Relaxed surfaces of Ti2PdCu2 (P4/nmm)

Miller indices refer to the conventional cell with roughly a = 3.2 Å, c = 14.0 Å. A slab's termination, or an adsorbate's site, needn't be the most stable one. Unless it was free, the lattice is the bulk crystal's, which may come from another functional.

A (110) slab (16 Cu, 8 Pd and 16 Ti atoms), relaxed in RPBE:
40
Lattice="4.5896 0 0 0 14.2032 0 0 0 21.5844" pbc="T T F"
Cu 2.295 2.166 7.339
Ti 2.295 5.037 7.312
Ti 0 9.167 7.312
Cu 0 12.037 7.339
Cu 0 6.478 7.402
Cu 2.295 7.726 7.402
Ti 0 0.918 7.547
Pd 0 3.699 7.453
Pd 2.295 10.504 7.453
Ti 2.295 13.285 7.547
Ti 2.295 0.836 9.624
Pd 2.295 3.739 9.575
Ti 0 5.061 9.633
Ti 2.295 9.143 9.633
Pd 0 10.464 9.575
Ti 0 13.367 9.624
Cu 0 2.243 9.731
Cu 2.295 6.468 9.657
Cu 0 7.735 9.657
Cu 2.295 11.96 9.731
Cu 2.295 2.243 11.854
Cu 0 6.468 11.927
Cu 2.295 7.735 11.927
Cu 0 11.96 11.854
Ti 0 0.836 11.961
Pd 0 3.739 12.009
Ti 2.295 5.061 11.951
Ti 0 9.143 11.951
Pd 2.295 10.464 12.009
Ti 2.295 13.367 11.961
Ti 2.295 0.918 14.037
Ti 0 13.285 14.037
Pd 2.295 3.699 14.132
Pd 0 10.504 14.132
Cu 0 2.166 14.245
Cu 2.295 6.478 14.182
Cu 0 7.726 14.182
Cu 2.295 12.037 14.245
Ti 0 5.037 14.272
Ti 2.295 9.167 14.272

A (110) slab with Cl added as an adsorbate (1 Cl, 32 Cu, 16 Pd and 32 Ti atoms), relaxed in RPBE with the first 40 atoms held:
81
Lattice="9.1792 0 0 0 14.2032 0 0 0 21.5844" pbc="T T F"
Cu 2.295 2.166 6.089
Cu 6.884 2.166 6.089
Ti 2.295 5.037 6.062
Ti 6.884 5.037 6.062
Ti 0 9.167 6.062
Ti 4.59 9.167 6.062
Cu 0 12.037 6.089
Cu 4.59 12.037 6.089
Pd 0 3.699 6.203
Pd 4.59 3.699 6.203
Cu 0 6.478 6.152
Cu 4.59 6.478 6.152
Cu 2.295 7.726 6.152
Cu 6.884 7.726 6.152
Pd 2.295 10.504 6.203
Pd 6.884 10.504 6.203
Ti 0 0.918 6.297
Ti 4.59 0.918 6.297
Ti 2.295 13.285 6.297
Ti 6.884 13.285 6.297
Pd 2.295 3.739 8.325
Pd 6.884 3.739 8.325
Pd 0 10.464 8.325
Pd 4.59 10.464 8.325
Ti 2.295 0.836 8.374
Ti 6.884 0.836 8.374
Ti 0 5.061 8.383
Ti 4.59 5.061 8.383
Cu 2.295 6.468 8.407
Cu 6.884 6.468 8.407
Cu 0 7.735 8.407
Cu 4.59 7.735 8.407
Ti 2.295 9.143 8.383
Ti 6.884 9.143 8.383
Ti 0 13.367 8.374
Ti 4.59 13.367 8.374
Cu 0 2.243 8.481
Cu 4.59 2.243 8.481
Cu 2.295 11.96 8.481
Cu 6.884 11.96 8.481
Cu 2.283 2.212 10.646
Cu 6.892 2.242 10.604
Cu 0.012 11.991 10.646
Cu 4.582 11.961 10.604
Ti 4.591 0.847 10.704
Ti 9.174 0.808 10.743
Pd 0.003 3.759 10.71
Ti 2.298 5.056 10.696
Ti 6.879 5.063 10.698
Cu 4.59 6.465 10.677
Cu 9.178 6.477 10.67
Cu 2.296 7.727 10.67
Cu 6.884 7.738 10.677
Ti 4.595 9.14 10.698
Ti 9.176 9.147 10.696
Pd 2.292 10.445 10.71
Ti 2.3 13.395 10.743
Ti 6.883 13.356 10.704
Pd 4.585 3.732 10.764
Pd 6.889 10.471 10.764
Ti 6.884 0.897 12.772
Ti 4.59 13.306 12.772
Cu 9.143 2.261 12.906
Pd 2.3 3.704 12.872
Pd 6.859 3.704 12.876
Cu 2.293 6.472 12.926
Cu 6.882 6.478 12.925
Cu 0.001 7.731 12.926
Cu 4.592 7.725 12.925
Pd 4.615 10.499 12.876
Pd 9.174 10.499 12.872
Cu 2.331 11.942 12.906
Ti 2.252 0.91 12.957
Cu 4.574 2.146 12.988
Ti 4.589 5.043 13.027
Ti 9.17 5.057 12.999
Ti 2.304 9.146 12.999
Ti 6.885 9.16 13.027
Cu 6.9 12.057 12.988
Ti 0.043 13.293 12.957
Cl 1.147 0 14.968

A (110) slab with Cl added as an adsorbate (1 Cl, 32 Cu, 16 Pd and 32 Ti atoms), relaxed in RPBE with the first 40 atoms held:
81
Lattice="9.1792 0 0 0 14.2032 0 0 0 21.5844" pbc="T T F"
Cu 2.295 2.166 6.089
Cu 6.884 2.166 6.089
Ti 2.295 5.037 6.062
Ti 6.884 5.037 6.062
Ti 0 9.167 6.062
Ti 4.59 9.167 6.062
Cu 0 12.037 6.089
Cu 4.59 12.037 6.089
Pd 0 3.699 6.203
Pd 4.59 3.699 6.203
Cu 0 6.478 6.152
Cu 4.59 6.478 6.152
Cu 2.295 7.726 6.152
Cu 6.884 7.726 6.152
Pd 2.295 10.504 6.203
Pd 6.884 10.504 6.203
Ti 0 0.918 6.297
Ti 4.59 0.918 6.297
Ti 2.295 13.285 6.297
Ti 6.884 13.285 6.297
Pd 2.295 3.739 8.325
Pd 6.884 3.739 8.325
Pd 0 10.464 8.325
Pd 4.59 10.464 8.325
Ti 2.295 0.836 8.374
Ti 6.884 0.836 8.374
Ti 0 5.061 8.383
Ti 4.59 5.061 8.383
Cu 2.295 6.468 8.407
Cu 6.884 6.468 8.407
Cu 0 7.735 8.407
Cu 4.59 7.735 8.407
Ti 2.295 9.143 8.383
Ti 6.884 9.143 8.383
Ti 0 13.367 8.374
Ti 4.59 13.367 8.374
Cu 0 2.243 8.481
Cu 4.59 2.243 8.481
Cu 2.295 11.96 8.481
Cu 6.884 11.96 8.481
Cu 2.288 2.228 10.63
Cu 6.891 2.228 10.63
Cu 0 11.981 10.619
Cu 4.59 11.964 10.615
Ti 0 0.799 10.721
Ti 4.59 0.848 10.709
Pd 0 3.76 10.703
Ti 2.3 5.061 10.698
Ti 6.879 5.061 10.698
Cu 0 6.478 10.669
Cu 4.59 6.467 10.678
Cu 2.296 7.735 10.674
Cu 6.883 7.735 10.674
Ti 0 9.146 10.695
Ti 4.59 9.143 10.699
Pd 2.292 10.461 10.743
Pd 6.887 10.461 10.743
Ti 2.303 13.368 10.721
Ti 6.876 13.368 10.721
Pd 4.59 3.734 10.772
Ti 2.245 0.897 12.844
Ti 6.934 0.897 12.844
Ti 4.59 13.319 12.787
Cu 0 2.313 12.896
Pd 2.318 3.709 12.88
Pd 6.861 3.709 12.88
Cu 2.295 6.482 12.925
Cu 6.884 6.482 12.925
Cu 0 7.736 12.926
Cu 4.59 7.731 12.927
Pd 0 10.5 12.864
Pd 4.59 10.506 12.878
Ti 0 13.253 12.925
Cu 4.59 2.125 12.987
Ti 0 5.066 12.997
Ti 4.59 5.051 13.028
Ti 2.3 9.164 13.017
Ti 6.879 9.164 13.017
Cu 2.314 12.012 12.961
Cu 6.865 12.012 12.961
Cl 0 0.259 14.95

A (110) slab with Cl added as an adsorbate (1 Cl, 32 Cu, 16 Pd and 32 Ti atoms), relaxed in RPBE with the first 40 atoms held:
81
Lattice="9.1792 0 0 0 14.2032 0 0 0 21.5844" pbc="T T F"
Cu 2.295 2.166 6.089
Cu 6.884 2.166 6.089
Ti 2.295 5.037 6.062
Ti 6.884 5.037 6.062
Ti 0 9.167 6.062
Ti 4.59 9.167 6.062
Cu 0 12.037 6.089
Cu 4.59 12.037 6.089
Pd 0 3.699 6.203
Pd 4.59 3.699 6.203
Cu 0 6.478 6.152
Cu 4.59 6.478 6.152
Cu 2.295 7.726 6.152
Cu 6.884 7.726 6.152
Pd 2.295 10.504 6.203
Pd 6.884 10.504 6.203
Ti 0 0.918 6.297
Ti 4.59 0.918 6.297
Ti 2.295 13.285 6.297
Ti 6.884 13.285 6.297
Pd 2.295 3.739 8.325
Pd 6.884 3.739 8.325
Pd 0 10.464 8.325
Pd 4.59 10.464 8.325
Ti 2.295 0.836 8.374
Ti 6.884 0.836 8.374
Ti 0 5.061 8.383
Ti 4.59 5.061 8.383
Cu 2.295 6.468 8.407
Cu 6.884 6.468 8.407
Cu 0 7.735 8.407
Cu 4.59 7.735 8.407
Ti 2.295 9.143 8.383
Ti 6.884 9.143 8.383
Ti 0 13.367 8.374
Ti 4.59 13.367 8.374
Cu 0 2.243 8.481
Cu 4.59 2.243 8.481
Cu 2.295 11.96 8.481
Cu 6.884 11.96 8.481
Cu 2.295 2.246 10.605
Cu 6.884 2.245 10.601
Cu 0 11.965 10.606
Cu 4.589 11.965 10.606
Ti 0.001 0.839 10.709
Ti 4.588 0.839 10.709
Ti 2.295 5.064 10.704
Ti 6.884 5.06 10.695
Cu 0.002 6.467 10.671
Cu 4.587 6.467 10.671
Cu 2.295 7.75 10.7
Cu 6.884 7.737 10.666
Ti 0.021 9.148 10.699
Ti 4.568 9.148 10.699
Pd 6.884 10.464 10.736
Ti 2.295 13.366 10.709
Ti 6.884 13.371 10.709
Pd 0.001 3.739 10.756
Pd 4.589 3.739 10.756
Pd 2.295 10.472 10.793
Ti 2.295 0.923 12.786
Ti 6.884 0.925 12.785
Ti 4.6 13.299 12.789
Ti 9.169 13.299 12.789
Pd 2.295 3.704 12.882
Pd 6.884 3.695 12.877
Cu 2.295 6.472 12.92
Cu 6.884 6.479 12.922
Cu 4.597 7.726 12.908
Cu 9.172 7.726 12.908
Pd 0.003 10.507 12.857
Pd 4.586 10.507 12.857
Cu 0.001 2.166 12.993
Cu 4.588 2.166 12.993
Ti 4.599 5.032 13.019
Ti 9.17 5.032 13.019
Ti 6.884 9.157 12.985
Cu 6.884 12.03 12.976
Cu 2.295 12.064 12.97
Ti 2.295 9.169 13.356
Cl 2.295 9.243 15.592

A (110) slab with OH added as an adsorbate (32 Cu, 1 H, 1 O, 16 Pd and 32 Ti atoms), relaxed in RPBE with the first 40 atoms held:
82
Lattice="9.1792 0 0 0 14.2032 0 0 0 21.5844" pbc="T T F"
Cu 2.295 2.166 6.089
Cu 6.884 2.166 6.089
Ti 2.295 5.037 6.062
Ti 6.884 5.037 6.062
Ti 0 9.167 6.062
Ti 4.59 9.167 6.062
Cu 0 12.037 6.089
Cu 4.59 12.037 6.089
Pd 0 3.699 6.203
Pd 4.59 3.699 6.203
Cu 0 6.478 6.152
Cu 4.59 6.478 6.152
Cu 2.295 7.726 6.152
Cu 6.884 7.726 6.152
Pd 2.295 10.504 6.203
Pd 6.884 10.504 6.203
Ti 0 0.918 6.297
Ti 4.59 0.918 6.297
Ti 2.295 13.285 6.297
Ti 6.884 13.285 6.297
Pd 2.295 3.739 8.325
Pd 6.884 3.739 8.325
Pd 0 10.464 8.325
Pd 4.59 10.464 8.325
Ti 2.295 0.836 8.374
Ti 6.884 0.836 8.374
Ti 0 5.061 8.383
Ti 4.59 5.061 8.383
Cu 2.295 6.468 8.407
Cu 6.884 6.468 8.407
Cu 0 7.735 8.407
Cu 4.59 7.735 8.407
Ti 2.295 9.143 8.383
Ti 6.884 9.143 8.383
Ti 0 13.367 8.374
Ti 4.59 13.367 8.374
Cu 0 2.243 8.481
Cu 4.59 2.243 8.481
Cu 2.295 11.96 8.481
Cu 6.884 11.96 8.481
Cu 2.283 2.247 10.6
Cu 6.897 2.215 10.642
Cu 4.599 11.959 10.602
Ti 0.005 0.811 10.739
Ti 4.587 0.848 10.706
Pd 9.174 3.762 10.704
Ti 2.299 5.064 10.698
Ti 6.877 5.054 10.698
Cu 4.588 6.464 10.677
Cu 9.178 6.477 10.67
Cu 2.292 7.739 10.678
Cu 6.881 7.724 10.669
Ti 0.002 9.147 10.7
Ti 4.58 9.138 10.698
Pd 6.885 10.438 10.7
Cu 9.161 11.994 10.655
Ti 2.294 13.354 10.7
Ti 6.88 13.395 10.749
Pd 4.592 3.73 10.766
Pd 2.286 10.474 10.767
Ti 2.288 0.9 12.758
Ti 4.577 13.299 12.767
Cu 0.048 2.287 12.905
Pd 2.322 3.706 12.878
Pd 6.874 3.695 12.882
Cu 2.291 6.477 12.927
Cu 6.88 6.469 12.926
Cu 4.579 7.722 12.925
Cu 9.17 7.728 12.927
Pd 4.549 10.496 12.879
Pd 9.176 10.501 12.879
Cu 6.826 11.916 12.894
Ti 6.927 0.914 12.966
Cu 4.599 2.147 13.001
Ti 0.003 5.049 12.999
Ti 4.589 5.038 13.029
Ti 6.867 9.143 12.995
Ti 2.283 9.161 13.028
Cu 2.264 12.06 12.998
Ti 9.12 13.312 12.973
O 7.983 14.187 14.444
H 8.437 0.585 15.062

A (110) slab with OH added as an adsorbate (32 Cu, 1 H, 1 O, 16 Pd and 32 Ti atoms), relaxed in RPBE with the first 40 atoms held:
82
Lattice="9.1792 0 0 0 14.2032 0 0 0 21.5844" pbc="T T F"
Cu 2.295 2.166 6.089
Cu 6.884 2.166 6.089
Ti 2.295 5.037 6.062
Ti 6.884 5.037 6.062
Ti 0 9.167 6.062
Ti 4.59 9.167 6.062
Cu 0 12.037 6.089
Cu 4.59 12.037 6.089
Pd 0 3.699 6.203
Pd 4.59 3.699 6.203
Cu 0 6.478 6.152
Cu 4.59 6.478 6.152
Cu 2.295 7.726 6.152
Cu 6.884 7.726 6.152
Pd 2.295 10.504 6.203
Pd 6.884 10.504 6.203
Ti 0 0.918 6.297
Ti 4.59 0.918 6.297
Ti 2.295 13.285 6.297
Ti 6.884 13.285 6.297
Pd 2.295 3.739 8.325
Pd 6.884 3.739 8.325
Pd 0 10.464 8.325
Pd 4.59 10.464 8.325
Ti 2.295 0.836 8.374
Ti 6.884 0.836 8.374
Ti 0 5.061 8.383
Ti 4.59 5.061 8.383
Cu 2.295 6.468 8.407
Cu 6.884 6.468 8.407
Cu 0 7.735 8.407
Cu 4.59 7.735 8.407
Ti 2.295 9.143 8.383
Ti 6.884 9.143 8.383
Ti 0 13.367 8.374
Ti 4.59 13.367 8.374
Cu 0 2.243 8.481
Cu 4.59 2.243 8.481
Cu 2.295 11.96 8.481
Cu 6.884 11.96 8.481
Cu 2.285 2.225 10.633
Cu 6.894 2.225 10.633
Cu 0 11.977 10.609
Cu 4.59 11.963 10.613
Ti 0 0.802 10.739
Ti 4.59 0.847 10.706
Pd 0 3.766 10.69
Ti 2.302 5.06 10.699
Ti 6.877 5.06 10.699
Cu 0 6.479 10.667
Cu 4.59 6.465 10.678
Cu 2.296 7.733 10.675
Cu 6.883 7.733 10.675
Ti 0 9.146 10.696
Ti 4.59 9.142 10.699
Pd 2.293 10.46 10.742
Pd 6.887 10.46 10.742
Ti 2.3 13.368 10.721
Ti 6.88 13.368 10.721
Pd 4.59 3.729 10.77
Ti 2.251 0.894 12.845
Ti 6.928 0.894 12.845
Ti 4.59 13.316 12.784
Cu 0 2.315 12.884
Pd 2.32 3.704 12.882
Pd 6.859 3.704 12.882
Cu 2.296 6.478 12.926
Cu 6.883 6.478 12.926
Cu 0 7.733 12.926
Cu 4.59 7.727 12.927
Pd 0 10.501 12.871
Pd 4.59 10.504 12.877
Cu 4.59 2.123 12.994
Ti 4.59 5.043 13.029
Ti 0 5.061 12.991
Ti 2.299 9.162 13.015
Ti 6.88 9.162 13.015
Cu 2.32 12.003 12.966
Cu 6.859 12.003 12.966
Ti 0 13.244 12.974
O 0 14.187 14.615
H 0 13.735 15.477

A (110) slab with OH added as an adsorbate (32 Cu, 1 H, 1 O, 16 Pd and 32 Ti atoms), relaxed in RPBE with the first 40 atoms held:
82
Lattice="9.1792 0 0 0 14.2032 0 0 0 21.5844" pbc="T T F"
Cu 2.295 2.166 6.089
Cu 6.884 2.166 6.089
Ti 2.295 5.037 6.062
Ti 6.884 5.037 6.062
Ti 0 9.167 6.062
Ti 4.59 9.167 6.062
Cu 0 12.037 6.089
Cu 4.59 12.037 6.089
Pd 0 3.699 6.203
Pd 4.59 3.699 6.203
Cu 0 6.478 6.152
Cu 4.59 6.478 6.152
Cu 2.295 7.726 6.152
Cu 6.884 7.726 6.152
Pd 2.295 10.504 6.203
Pd 6.884 10.504 6.203
Ti 0 0.918 6.297
Ti 4.59 0.918 6.297
Ti 2.295 13.285 6.297
Ti 6.884 13.285 6.297
Pd 2.295 3.739 8.325
Pd 6.884 3.739 8.325
Pd 0 10.464 8.325
Pd 4.59 10.464 8.325
Ti 2.295 0.836 8.374
Ti 6.884 0.836 8.374
Ti 0 5.061 8.383
Ti 4.59 5.061 8.383
Cu 2.295 6.468 8.407
Cu 6.884 6.468 8.407
Cu 0 7.735 8.407
Cu 4.59 7.735 8.407
Ti 2.295 9.143 8.383
Ti 6.884 9.143 8.383
Ti 0 13.367 8.374
Ti 4.59 13.367 8.374
Cu 0 2.243 8.481
Cu 4.59 2.243 8.481
Cu 2.295 11.96 8.481
Cu 6.884 11.96 8.481
Cu 2.294 2.246 10.605
Cu 6.883 2.245 10.601
Cu 4.588 11.965 10.603
Cu 9.178 11.966 10.603
Ti -0.001 0.839 10.708
Ti 4.587 0.839 10.708
Ti 2.295 5.064 10.704
Ti 6.884 5.06 10.696
Cu 0.003 6.467 10.673
Cu 4.586 6.467 10.672
Cu 2.293 7.75 10.699
Cu 6.884 7.738 10.665
Ti 0.025 9.148 10.703
Ti 4.566 9.148 10.702
Pd 6.884 10.465 10.734
Ti 2.293 13.367 10.708
Ti 6.883 13.37 10.709
Pd 0 3.738 10.754
Pd 4.589 3.738 10.755
Pd 2.294 10.476 10.789
Ti 2.294 0.922 12.785
Ti 6.883 0.924 12.785
Ti 4.595 13.297 12.786
Ti 9.17 13.298 12.786
Pd 2.295 3.704 12.884
Pd 6.885 3.694 12.878
Cu 2.295 6.471 12.919
Cu 6.887 6.48 12.924
Cu 4.602 7.726 12.91
Cu 9.172 7.727 12.911
Pd 4.589 10.509 12.859
Pd 9.178 10.511 12.859
Cu 0.001 2.166 12.994
Cu 4.588 2.166 12.995
Ti 4.6 5.032 13.016
Ti 9.171 5.033 13.015
Ti 6.884 9.159 12.979
Cu 6.884 12.032 12.982
Cu 2.293 12.064 12.975
Ti 2.296 9.176 13.409
O 2.206 9.18 15.21
H 1.612 9.174 15.972
